Relaxed structures: P-6m2 MoP(0001) on P21/m PbTi3O7(001)

8 cells of MoP(0001) on 3 of PbTi3O7(001), with [1-210] along [100]; the film is strained by +2.1% and +2.0% in the plane and −1.1% along its normal. The learned potential PET-MAD placed the film on the substrate, for up to three pairs of terminations. DFT then relaxed up to 6 Å on each side of the interface, with the rest of the substrate held and the rest of the film rigid, and the same atoms of each slab alone.

The interface (32 Mo, 84 O, 32 P, 12 Pb and 36 Ti atoms), relaxed in r2SCAN+rVV10:
196
Lattice="0 6.5848 0 -11.4238 0 0 0 0 46.08" pbc="T T F"
O -8.57 1.172 6.692
O -4.762 1.172 6.692
O -0.954 1.172 6.692
Pb -10.476 2.668 6.945
Pb -6.668 2.668 6.945
Pb -2.86 2.668 6.945
O -8.57 4.562 7.851
O -4.762 4.562 7.851
O -0.954 4.562 7.851
Ti -8.573 6.394 7.898
Ti -4.765 6.394 7.898
Ti -0.957 6.394 7.898
O -10.476 6.572 8.189
O -6.668 6.572 8.189
O -2.86 6.572 8.189
O -10.475 2.515 9.256
O -6.667 2.515 9.256
O -2.86 2.515 9.256
O -8.571 0.556 9.715
O -4.763 0.556 9.715
O -0.955 0.556 9.715
Ti -10.475 0.778 9.982
Ti -6.667 0.778 9.982
Ti -2.859 0.778 9.982
Pb -8.57 3.824 10.103
Pb -4.763 3.824 10.103
Pb -0.954 3.824 10.103
O -10.475 5.472 10.705
O -6.667 5.472 10.705
O -2.86 5.472 10.705
O -10.475 1.133 11.876
O -6.667 1.133 11.876
O -2.859 1.133 11.876
Ti -10.472 5.727 12.497
Ti -6.664 5.727 12.497
Ti -2.856 5.727 12.497
O -10.472 3.81 12.786
O -6.664 3.81 12.786
O -2.856 3.81 12.786
O -8.568 5.806 12.901
O -4.76 5.806 12.901
O -0.952 5.806 12.901
Ti -10.472 2.176 13.466
Ti -6.664 2.176 13.466
Ti -2.856 2.176 13.466
O -8.568 1.917 13.927
O -4.76 1.917 13.927
O -0.952 1.917 13.927
O -10.472 0.093 14.376
O -6.664 0.093 14.376
O -2.856 0.093 14.376
Ti -8.568 6.419 14.837
Ti -4.76 6.419 14.837
Ti -0.952 6.419 14.837
O -10.472 2.789 15.402
O -6.664 2.789 15.402
O -2.856 2.789 15.402
O -8.568 4.785 15.517
O -4.76 4.785 15.517
O -0.952 4.785 15.517
Ti -8.568 2.868 15.806
Ti -4.76 2.868 15.806
Ti -0.952 2.868 15.806
O -8.568 0.895 16.43
O -4.76 0.895 16.43
O -0.952 0.895 16.43
O -8.568 3.151 17.603
O -4.76 3.151 17.603
O -0.952 3.151 17.603
Pb -10.472 4.875 17.854
Pb -6.664 4.875 17.854
Pb -2.856 4.875 17.854
Ti -8.568 1.275 18.385
Ti -4.76 1.275 18.385
Ti -0.952 1.275 18.385
O -10.472 1.482 18.672
O -6.664 1.482 18.672
O -2.856 1.482 18.672
O -8.568 6.071 18.874
O -4.76 6.071 18.874
O -0.952 6.071 18.874
O -10.472 4.048 20.042
O -6.664 4.048 20.042
O -2.856 4.048 20.042
O -8.568 2.053 20.243
O -4.76 2.053 20.243
O -0.952 2.053 20.243
Ti -10.472 2.26 20.531
Ti -6.664 2.26 20.531
Ti -2.856 2.26 20.531
Pb -8.568 5.244 21.062
Pb -4.76 5.244 21.062
Pb -0.952 5.244 21.062
O -10.472 0.384 21.312
O -6.664 0.384 21.312
O -2.856 0.384 21.312
O -10.495 2.665 22.482
O -6.632 2.681 22.472
O -2.86 2.683 22.471
Ti -6.607 0.604 23.115
Ti -2.863 0.623 23.13
Ti -10.518 0.651 23.106
O -8.566 0.591 23.45
O -2.867 5.344 23.442
O -4.726 0.775 23.546
O -10.595 5.373 23.512
O -6.516 5.354 23.534
O -0.984 0.784 23.571
Ti -2.845 3.65 24.016
Ti -6.712 3.638 24.076
Ti -10.435 3.688 24.089
O -8.557 3.693 24.405
O -0.993 3.529 24.543
O -4.711 3.487 24.603
O -10.412 1.613 24.906
O -6.722 1.627 24.87
O -2.865 1.655 24.997
Ti -8.575 0.938 25.359
Ti -4.808 1.589 25.438
Ti -0.911 1.575 25.432
O -6.581 4.012 26.233
O -10.524 4.061 26.159
Ti -4.773 4.772 26.239
Ti -0.949 4.732 26.307
O -2.87 4.796 26.25
O -5.229 6.546 26.279
O -0.585 0.052 26.425
O -8.507 6.039 26.361
Ti -8.575 4.084 26.485
O -8.518 2.187 26.648
O -1.28 2.696 26.96
O -4.539 2.27 27.169
Mo -5.92 3.911 28.334
Mo -5.49 0.324 28.362
Mo -2.8 2.127 28.444
Mo -11.413 3.618 28.415
Mo -2.87 5.179 28.42
Mo -0.131 0.263 28.49
Mo -8.483 5.574 28.51
Mo -8.59 2.108 28.603
P -3.697 0.36 29.848
P -6.601 2.027 29.867
P -3.862 3.674 29.903
P -0.962 5.264 29.944
P -9.621 0.462 29.956
P -0.896 1.978 29.954
P -9.473 3.808 29.952
P -6.641 5.449 29.958
Mo -5.652 0.428 31.533
Mo -2.846 2.054 31.506
Mo -11.402 3.691 31.524
Mo -5.706 3.712 31.512
Mo -2.848 5.309 31.527
Mo -0.025 0.386 31.576
Mo -8.569 2.08 31.573
Mo -8.563 5.399 31.561
P -9.52 0.428 33.11
P -3.777 0.406 33.104
P -6.647 2.057 33.09
P -0.949 2.054 33.111
P -9.502 3.716 33.109
P -3.801 3.692 33.108
P -0.953 5.329 33.123
P -6.641 5.365 33.094
Mo -11.415 0.411 34.672
Mo -5.703 0.411 34.672
Mo -8.559 2.058 34.672
Mo -2.847 2.058 34.672
Mo -11.415 3.704 34.672
Mo -5.703 3.704 34.672
Mo -8.559 5.35 34.672
Mo -2.847 5.35 34.672
P -9.512 0.412 36.245
P -3.8 0.412 36.245
P -6.656 2.058 36.245
P -0.944 2.058 36.245
P -9.512 3.704 36.245
P -3.8 3.704 36.245
P -6.656 5.35 36.245
P -0.944 5.35 36.245
Mo -11.416 0.406 37.823
Mo -5.704 0.406 37.823
Mo -8.56 2.052 37.823
Mo -2.848 2.052 37.823
Mo -11.416 3.699 37.823
Mo -5.704 3.699 37.823
Mo -8.56 5.345 37.823
Mo -2.848 5.345 37.823
P -9.514 0.404 39.368
P -3.802 0.404 39.368
P -6.657 2.05 39.368
P -0.946 2.05 39.368
P -9.514 3.696 39.368
P -3.802 3.696 39.368
P -6.657 5.342 39.368
P -0.946 5.342 39.368

The strained slab of P-6m2 MoP(0001) alone (32 Mo and 32 P atoms), relaxed in r2SCAN+rVV10:
64
Lattice="0 6.5848 0 -11.4238 0 0 0 0 24" pbc="T T F"
Mo -11.399 0.405 6.588
Mo -5.686 0.405 6.588
Mo -8.543 2.052 6.588
Mo -2.831 2.052 6.588
Mo -11.399 3.698 6.588
Mo -5.686 3.698 6.588
Mo -8.543 5.344 6.588
Mo -2.831 5.344 6.588
P -9.498 0.405 7.952
P -3.786 0.405 7.952
P -6.642 2.052 7.952
P -0.93 2.052 7.952
P -9.498 3.698 7.952
P -3.786 3.698 7.952
P -6.642 5.344 7.952
P -0.93 5.344 7.952
Mo -11.399 0.405 9.617
Mo -5.687 0.405 9.617
Mo -8.543 2.052 9.617
Mo -2.831 2.052 9.617
Mo -11.399 3.698 9.617
Mo -5.687 3.698 9.617
Mo -8.543 5.344 9.617
Mo -2.831 5.344 9.617
P -9.494 0.405 11.171
P -3.782 0.405 11.171
P -6.638 2.052 11.171
P -0.926 2.052 11.171
P -9.494 3.698 11.171
P -3.782 3.698 11.171
P -6.638 5.344 11.171
P -0.926 5.344 11.171
Mo -11.398 0.406 12.751
Mo -5.686 0.406 12.751
Mo -8.542 2.052 12.751
Mo -2.83 2.052 12.751
Mo -11.398 3.698 12.751
Mo -5.686 3.698 12.751
Mo -8.542 5.344 12.751
Mo -2.83 5.344 12.751
P -9.495 0.406 14.324
P -3.783 0.406 14.324
P -6.639 2.052 14.324
P -0.927 2.052 14.324
P -9.495 3.698 14.324
P -3.783 3.698 14.324
P -6.639 5.344 14.324
P -0.927 5.344 14.324
Mo -11.399 0.4 15.902
Mo -5.688 0.4 15.902
Mo -8.543 2.046 15.902
Mo -2.832 2.046 15.902
Mo -11.399 3.693 15.902
Mo -5.688 3.693 15.902
Mo -8.543 5.339 15.902
Mo -2.832 5.339 15.902
P -9.497 0.398 17.447
P -3.785 0.398 17.447
P -6.641 2.044 17.447
P -0.929 2.044 17.447
P -9.497 3.69 17.447
P -3.785 3.69 17.447
P -6.641 5.336 17.447
P -0.929 5.336 17.447

The interface (32 Mo, 84 O, 32 P, 12 Pb and 36 Ti atoms), relaxed in r2SCAN+rVV10:
196
Lattice="0 6.5848 0 -11.4238 0 0 0 0 48" pbc="T T F"
O -10.469 0.889 7.394
O -6.661 0.889 7.394
O -2.853 0.889 7.394
O -10.469 3.872 7.873
O -6.661 3.872 7.873
O -2.853 3.872 7.873
Ti -10.468 5.826 8.121
Ti -6.66 5.826 8.121
Ti -2.852 5.826 8.121
O -8.566 5.766 8.414
O -4.758 5.766 8.414
O -0.95 5.766 8.414
Ti -10.468 2.302 8.671
Ti -6.66 2.302 8.671
Ti -2.852 2.302 8.671
O -8.566 1.983 9.253
O -4.758 1.983 9.253
O -0.95 1.983 9.253
O -10.469 6.561 9.88
O -6.661 6.561 9.88
O -2.853 6.561 9.88
Ti -8.565 6.417 10.29
Ti -4.757 6.417 10.29
Ti -0.949 6.417 10.29
O -10.47 2.863 10.671
O -6.662 2.863 10.671
O -2.854 2.863 10.671
O -8.564 4.82 11.003
O -4.756 4.82 11.003
O -0.948 4.82 11.003
Ti -8.57 2.895 11.137
Ti -4.762 2.895 11.137
Ti -0.954 2.895 11.137
O -8.569 0.94 11.8
O -4.761 0.94 11.8
O -0.953 0.94 11.8
O -8.568 3.151 12.96
O -4.76 3.151 12.96
O -0.952 3.151 12.96
Pb -10.472 4.875 13.211
Pb -6.664 4.875 13.211
Pb -2.856 4.875 13.211
Ti -8.568 1.275 13.742
Ti -4.76 1.275 13.742
Ti -0.952 1.275 13.742
O -10.472 1.482 14.029
O -6.664 1.482 14.029
O -2.856 1.482 14.029
O -8.568 6.071 14.23
O -4.76 6.071 14.23
O -0.952 6.071 14.23
O -10.472 4.048 15.399
O -6.664 4.048 15.399
O -2.856 4.048 15.399
O -8.568 2.053 15.6
O -4.76 2.053 15.6
O -0.952 2.053 15.6
Ti -10.472 2.26 15.887
Ti -6.664 2.26 15.887
Ti -2.856 2.26 15.887
Pb -8.568 5.244 16.418
Pb -4.76 5.244 16.418
Pb -0.952 5.244 16.418
O -10.472 0.384 16.669
O -6.664 0.384 16.669
O -2.856 0.384 16.669
O -10.472 2.64 17.843
O -6.664 2.64 17.843
O -2.856 2.64 17.843
Ti -10.472 0.667 18.467
Ti -6.664 0.667 18.467
Ti -2.856 0.667 18.467
O -10.472 5.335 18.755
O -6.664 5.335 18.755
O -2.856 5.335 18.755
O -8.568 0.746 18.871
O -4.76 0.746 18.871
O -0.952 0.746 18.871
Ti -10.472 3.701 19.435
Ti -6.664 3.701 19.435
Ti -2.856 3.701 19.435
O -8.568 3.442 19.897
O -4.76 3.442 19.897
O -0.952 3.442 19.897
O -10.472 1.618 20.345
O -6.664 1.618 20.345
O -2.856 1.618 20.345
Ti -8.568 1.359 20.807
Ti -4.76 1.359 20.807
Ti -0.952 1.359 20.807
O -10.472 4.314 21.371
O -6.664 4.314 21.371
O -2.856 4.314 21.371
O -8.568 6.31 21.487
O -4.76 6.31 21.487
O -0.952 6.31 21.487
Ti -8.568 4.393 21.775
Ti -4.76 4.393 21.775
Ti -0.952 4.393 21.775
O -8.583 2.418 22.386
O -4.747 2.422 22.386
O -0.951 2.393 22.413
O -0.955 4.634 23.576
O -8.599 4.68 23.559
O -4.726 4.683 23.56
Pb -10.408 6.398 23.801
Pb -2.913 6.406 23.8
Pb -6.662 6.56 23.778
Ti -8.586 2.76 24.349
Ti -0.949 2.8 24.339
Ti -4.748 2.762 24.352
O -6.665 2.967 24.597
O -10.497 3.009 24.678
O -2.829 2.993 24.687
O -8.623 1.023 24.812
O -4.711 1.025 24.798
O -0.944 0.976 24.859
O -6.705 5.743 25.845
O -10.692 5.604 26.026
O -2.599 5.599 26.016
O -8.592 3.562 26.184
O -4.744 3.596 26.19
Ti -6.669 4.073 26.245
O -0.943 3.333 26.307
Ti -10.467 3.905 26.44
Ti -2.851 3.902 26.431
Pb -0.935 0.386 26.95
Pb -8.469 0.591 27.606
Pb -4.609 0.554 27.637
O -6.748 4.215 28.064
O -10.56 3.812 28.387
O -2.702 3.798 28.356
Mo -0.88 0.5 29.692
Mo -6.561 0.692 29.706
Mo -9.666 2.277 29.677
Mo -3.725 2.442 29.682
Mo -6.413 3.502 29.703
Mo -0.909 3.842 29.694
Mo -3.624 5.206 29.717
Mo -9.641 5.322 29.68
P -7.56 5.411 30.993
P -10.421 0.5 31.083
P -4.637 0.495 31.087
P -1.825 2.137 31.122
P -7.699 2.137 31.166
P -1.804 5.486 31.165
P -10.442 3.808 31.317
P -4.69 3.847 31.301
Mo -6.642 0.487 32.75
Mo -0.891 0.521 32.768
Mo -9.497 2.119 32.777
Mo -3.726 2.137 32.765
Mo -6.648 3.796 32.754
Mo -0.932 3.795 32.784
Mo -9.448 5.481 32.758
Mo -3.736 5.484 32.785
P -10.43 0.494 34.345
P -4.73 0.514 34.317
P -7.567 2.14 34.328
P -1.856 2.148 34.347
P -10.422 3.81 34.34
P -4.709 3.801 34.329
P -7.564 5.451 34.318
P -1.851 5.454 34.35
Mo -6.619 0.508 35.9
Mo -0.907 0.508 35.9
Mo -9.475 2.154 35.9
Mo -3.763 2.154 35.9
Mo -6.619 3.8 35.9
Mo -0.907 3.8 35.9
Mo -9.475 5.447 35.9
Mo -3.763 5.447 35.9
P -10.428 0.508 37.472
P -4.716 0.508 37.472
P -7.572 2.154 37.472
P -1.86 2.154 37.472
P -10.428 3.8 37.472
P -4.716 3.8 37.472
P -7.572 5.447 37.472
P -1.86 5.447 37.472
Mo -6.62 0.503 39.051
Mo -0.908 0.503 39.051
Mo -9.476 2.149 39.051
Mo -3.764 2.149 39.051
Mo -6.62 3.795 39.051
Mo -0.908 3.795 39.051
Mo -9.476 5.441 39.051
Mo -3.764 5.441 39.051
P -10.429 0.5 40.596
P -4.717 0.5 40.596
P -7.573 2.146 40.596
P -1.861 2.146 40.596
P -10.429 3.792 40.596
P -4.717 3.792 40.596
P -7.573 5.439 40.596
P -1.861 5.439 40.596

The interface (32 Mo, 84 O, 32 P, 12 Pb and 36 Ti atoms), relaxed in r2SCAN+rVV10:
196
Lattice="0 6.5848 0 -11.4238 0 0 0 0 48" pbc="T T F"
O -10.469 0.889 7.403
O -6.661 0.889 7.403
O -2.853 0.889 7.403
O -10.469 3.872 7.882
O -6.661 3.872 7.882
O -2.853 3.872 7.882
Ti -10.468 5.826 8.13
Ti -6.66 5.826 8.13
Ti -2.852 5.826 8.13
O -8.566 5.766 8.423
O -4.758 5.766 8.423
O -0.95 5.766 8.423
Ti -10.468 2.302 8.68
Ti -6.66 2.302 8.68
Ti -2.852 2.302 8.68
O -8.566 1.983 9.262
O -4.758 1.983 9.262
O -0.95 1.983 9.262
O -10.469 6.561 9.889
O -6.661 6.561 9.889
O -2.853 6.561 9.889
Ti -8.565 6.417 10.299
Ti -4.757 6.417 10.299
Ti -0.949 6.417 10.299
O -10.47 2.863 10.68
O -6.662 2.863 10.68
O -2.854 2.863 10.68
O -8.564 4.82 11.012
O -4.756 4.82 11.012
O -0.948 4.82 11.012
Ti -8.57 2.895 11.146
Ti -4.762 2.895 11.146
Ti -0.954 2.895 11.146
O -8.569 0.94 11.809
O -4.761 0.94 11.809
O -0.953 0.94 11.809
O -8.568 3.151 12.969
O -4.76 3.151 12.969
O -0.952 3.151 12.969
Pb -10.472 4.875 13.22
Pb -6.664 4.875 13.22
Pb -2.856 4.875 13.22
Ti -8.568 1.275 13.751
Ti -4.76 1.275 13.751
Ti -0.952 1.275 13.751
O -10.472 1.482 14.038
O -6.664 1.482 14.038
O -2.856 1.482 14.038
O -8.568 6.071 14.239
O -4.76 6.071 14.239
O -0.952 6.071 14.239
O -10.472 4.048 15.408
O -6.664 4.048 15.408
O -2.856 4.048 15.408
O -8.568 2.053 15.609
O -4.76 2.053 15.609
O -0.952 2.053 15.609
Ti -10.472 2.26 15.896
Ti -6.664 2.26 15.896
Ti -2.856 2.26 15.896
Pb -8.568 5.244 16.427
Pb -4.76 5.244 16.427
Pb -0.952 5.244 16.427
O -10.472 0.384 16.678
O -6.664 0.384 16.678
O -2.856 0.384 16.678
O -10.472 2.64 17.852
O -6.664 2.64 17.852
O -2.856 2.64 17.852
Ti -10.472 0.667 18.476
Ti -6.664 0.667 18.476
Ti -2.856 0.667 18.476
O -10.472 5.335 18.764
O -6.664 5.335 18.764
O -2.856 5.335 18.764
O -8.568 0.746 18.88
O -4.76 0.746 18.88
O -0.952 0.746 18.88
Ti -10.472 3.701 19.444
Ti -6.664 3.701 19.444
Ti -2.856 3.701 19.444
O -8.568 3.442 19.906
O -4.76 3.442 19.906
O -0.952 3.442 19.906
O -10.472 1.618 20.354
O -6.664 1.618 20.354
O -2.856 1.618 20.354
Ti -8.568 1.359 20.816
Ti -4.76 1.359 20.816
Ti -0.952 1.359 20.816
O -10.472 4.314 21.38
O -6.664 4.314 21.38
O -2.856 4.314 21.38
O -8.568 6.31 21.496
O -4.76 6.31 21.496
O -0.952 6.31 21.496
Ti -8.568 4.393 21.784
Ti -4.76 4.393 21.784
Ti -0.952 4.393 21.784
O -8.57 2.432 22.396
O -4.773 2.419 22.382
O -0.954 2.418 22.405
O -1.049 4.641 23.581
O -8.499 4.673 23.578
O -4.738 4.651 23.579
Pb -6.681 6.444 23.733
Pb -2.848 6.342 23.853
Pb -10.419 6.202 24.149
Ti -4.804 2.744 24.332
Ti -8.544 2.779 24.341
Ti -0.977 2.756 24.349
O -6.671 3.012 24.634
O -4.769 0.976 24.734
O -2.885 2.933 24.718
O -10.475 3.144 24.662
O -8.596 1.033 24.785
O -0.917 1.018 24.826
O -6.524 5.677 25.929
O -3.062 5.474 26.14
O -4.835 3.311 26.249
O -1.016 3.526 26.246
O -8.487 3.484 26.276
Ti -6.638 4.006 26.416
O -10.408 5.525 26.443
Ti -10.492 3.594 26.496
Ti -2.906 3.751 26.462
Pb -4.728 0.41 27.132
Pb -0.74 0.238 27.235
O -10.509 1.901 27.187
Pb -8.504 0.845 27.384
O -3.09 2.856 28.198
O -6.341 4.389 28.262
P -6.193 1.185 29.692
P -9.028 2.854 29.718
P -0.423 4.499 29.657
P -3.298 6.124 29.678
P -0.433 1.229 29.834
P -3.226 2.859 29.778
P -6.212 4.456 29.827
P -9.062 6.101 29.771
Mo -8.072 1.199 31.303
Mo -2.368 1.158 31.283
Mo -5.21 2.792 31.254
Mo -10.903 2.884 31.299
Mo -8.111 4.467 31.309
Mo -2.321 4.521 31.272
Mo -10.941 6.104 31.304
Mo -5.204 6.152 31.267
P -3.298 2.848 32.833
P -6.159 4.479 32.82
P -6.17 1.182 32.87
P -0.451 1.202 32.867
P -9.023 2.824 32.887
P -0.456 4.484 32.895
P -9.025 6.141 32.881
P -3.321 6.124 32.882
Mo -8.067 1.191 34.438
Mo -2.362 1.198 34.425
Mo -10.931 2.838 34.439
Mo -5.211 2.84 34.416
Mo -8.063 4.484 34.429
Mo -2.364 4.482 34.428
Mo -10.931 6.134 34.436
Mo -5.221 6.122 34.424
P -6.167 1.192 36.008
P -0.455 1.192 36.008
P -9.023 2.839 36.008
P -3.311 2.839 36.008
P -6.167 4.485 36.008
P -0.455 4.485 36.008
P -9.023 6.131 36.008
P -3.311 6.131 36.008
Mo -8.069 1.193 37.57
Mo -2.358 1.193 37.57
Mo -10.925 2.839 37.57
Mo -5.214 2.839 37.57
Mo -8.069 4.485 37.57
Mo -2.358 4.485 37.57
Mo -10.925 6.131 37.57
Mo -5.214 6.131 37.57
P -6.166 1.193 39.22
P -0.454 1.193 39.22
P -9.022 2.84 39.22
P -3.31 2.84 39.22
P -6.166 4.486 39.22
P -0.454 4.486 39.22
P -9.022 6.132 39.22
P -3.31 6.132 39.22
Mo -8.067 1.193 40.618
Mo -2.356 1.193 40.618
Mo -10.923 2.839 40.618
Mo -5.212 2.839 40.618
Mo -8.067 4.486 40.618
Mo -2.356 4.486 40.618
Mo -10.923 6.132 40.618
Mo -5.212 6.132 40.618

The strained slab of P-6m2 MoP(0001) alone (32 Mo and 32 P atoms), relaxed in r2SCAN+rVV10:
64
Lattice="0 6.5848 0 -11.4238 0 0 0 0 24" pbc="T T F"
P -6.186 1.222 6.576
P -0.474 1.222 6.575
P -9.042 2.868 6.575
P -3.33 2.868 6.575
P -6.186 4.514 6.575
P -0.474 4.515 6.576
P -9.042 6.161 6.575
P -3.33 6.161 6.576
Mo -8.09 1.222 8.094
Mo -2.378 1.222 8.094
Mo -10.946 2.868 8.094
Mo -5.234 2.868 8.094
Mo -8.09 4.514 8.094
Mo -2.378 4.514 8.094
Mo -10.946 6.161 8.094
Mo -5.234 6.161 8.094
P -6.185 1.222 9.71
P -0.473 1.222 9.71
P -9.041 2.868 9.71
P -3.329 2.868 9.71
P -6.185 4.514 9.71
P -0.473 4.515 9.71
P -9.041 6.161 9.71
P -3.329 6.161 9.71
Mo -8.09 1.222 11.258
Mo -2.378 1.222 11.258
Mo -10.946 2.868 11.258
Mo -5.234 2.868 11.258
Mo -8.09 4.514 11.258
Mo -2.378 4.514 11.258
Mo -10.946 6.161 11.258
Mo -5.234 6.161 11.258
P -6.186 1.222 12.837
P -0.474 1.222 12.837
P -9.042 2.868 12.837
P -3.33 2.868 12.837
P -6.186 4.514 12.837
P -0.474 4.514 12.837
P -9.042 6.16 12.837
P -3.33 6.16 12.837
Mo -8.088 1.222 14.399
Mo -2.376 1.222 14.399
Mo -10.944 2.868 14.399
Mo -5.232 2.868 14.399
Mo -8.088 4.514 14.399
Mo -2.376 4.514 14.399
Mo -10.944 6.161 14.399
Mo -5.232 6.161 14.399
P -6.185 1.223 16.049
P -0.473 1.223 16.049
P -9.041 2.869 16.049
P -3.329 2.869 16.049
P -6.185 4.515 16.049
P -0.473 4.515 16.049
P -9.041 6.162 16.049
P -3.329 6.162 16.049
Mo -8.086 1.223 17.447
Mo -2.374 1.223 17.447
Mo -10.942 2.869 17.447
Mo -5.23 2.869 17.447
Mo -8.086 4.515 17.447
Mo -2.374 4.515 17.447
Mo -10.942 6.161 17.447
Mo -5.23 6.161 17.447
